Relaxed crystal structures

Ni3HgN (Pm-3m), relaxed in r2SCAN:
{"group": "Pm-3m", "cell": {"a": 3.834}, "sites": [["Ni", "3c", 0, 0.5, 0.5], ["Hg", "1a", 0, 0, 0], ["N", "1b", 0.5, 0.5, 0.5]]}

Co3ZnN (Pm-3m), relaxed in r2SCAN:
{"group": "Pm-3m", "cell": {"a": 3.719}, "sites": [["Co", "3c", 0, 0.5, 0.5], ["Zn", "1a", 0, 0, 0], ["N", "1b", 0.5, 0.5, 0.5]]}

Co3CdN (Pm-3m), relaxed in r2SCAN:
{"group": "Pm-3m", "cell": {"a": 3.821}, "sites": [["Co", "3c", 0, 0.5, 0.5], ["Cd", "1a", 0, 0, 0], ["N", "1b", 0.5, 0.5, 0.5]]}

Co3CdN (Pm-3m), relaxed in PBE:
{"group": "Pm-3m", "cell": {"a": 3.843}, "sites": [["Co", "3c", 0, 0.5, 0.5], ["Cd", "1a", 0, 0, 0], ["N", "1b", 0.5, 0.5, 0.5]]}

Co3SnN (Pm-3m), relaxed in r2SCAN:
{"group": "Pm-3m", "cell": {"a": 3.846}, "sites": [["Co", "3c", 0, 0.5, 0.5], ["Sn", "1a", 0, 0, 0], ["N", "1b", 0.5, 0.5, 0.5]]}

Cr3GaN (Pm-3m), no spin, relaxed in r2SCAN:
{"group": "Pm-3m", "cell": {"a": 3.793}, "sites": [["Cr", "3c", 0, 0.5, 0.5], ["Ga", "1a", 0, 0, 0], ["N", "1b", 0.5, 0.5, 0.5]]}

Co3PdN (Pm-3m), relaxed in r2SCAN:
{"group": "Pm-3m", "cell": {"a": 3.79}, "sites": [["Co", "3c", 0, 0.5, 0.5], ["Pd", "1a", 0, 0, 0], ["N", "1b", 0.5, 0.5, 0.5]]}

LiCo3N (Pm-3m), relaxed in r2SCAN:
{"group": "Pm-3m", "cell": {"a": 3.746}, "sites": [["Co", "3c", 0, 0.5, 0.5], ["Li", "1a", 0, 0, 0], ["N", "1b", 0.5, 0.5, 0.5]]}

Co3PtN (Pm-3m), relaxed in r2SCAN:
{"group": "Pm-3m", "cell": {"a": 3.79}, "sites": [["Co", "3c", 0, 0.5, 0.5], ["Pt", "1a", 0, 0, 0], ["N", "1b", 0.5, 0.5, 0.5]]}

Co3NiN (Pm-3m), relaxed in r2SCAN:
{"group": "Pm-3m", "cell": {"a": 3.702}, "sites": [["Co", "3c", 0, 0.5, 0.5], ["Ni", "1a", 0, 0, 0], ["N", "1b", 0.5, 0.5, 0.5]]}

Co3AuN (Pm-3m), relaxed in r2SCAN:
{"group": "Pm-3m", "cell": {"a": 3.825}, "sites": [["Co", "3c", 0, 0.5, 0.5], ["Au", "1a", 0, 0, 0], ["N", "1b", 0.5, 0.5, 0.5]]}

V3AuN (Pm-3m), relaxed in r2SCAN:
{"group": "Pm-3m", "cell": {"a": 3.994}, "sites": [["V", "3c", 0, 0.5, 0.5], ["Au", "1a", 0, 0, 0], ["N", "1b", 0.5, 0.5, 0.5]]}
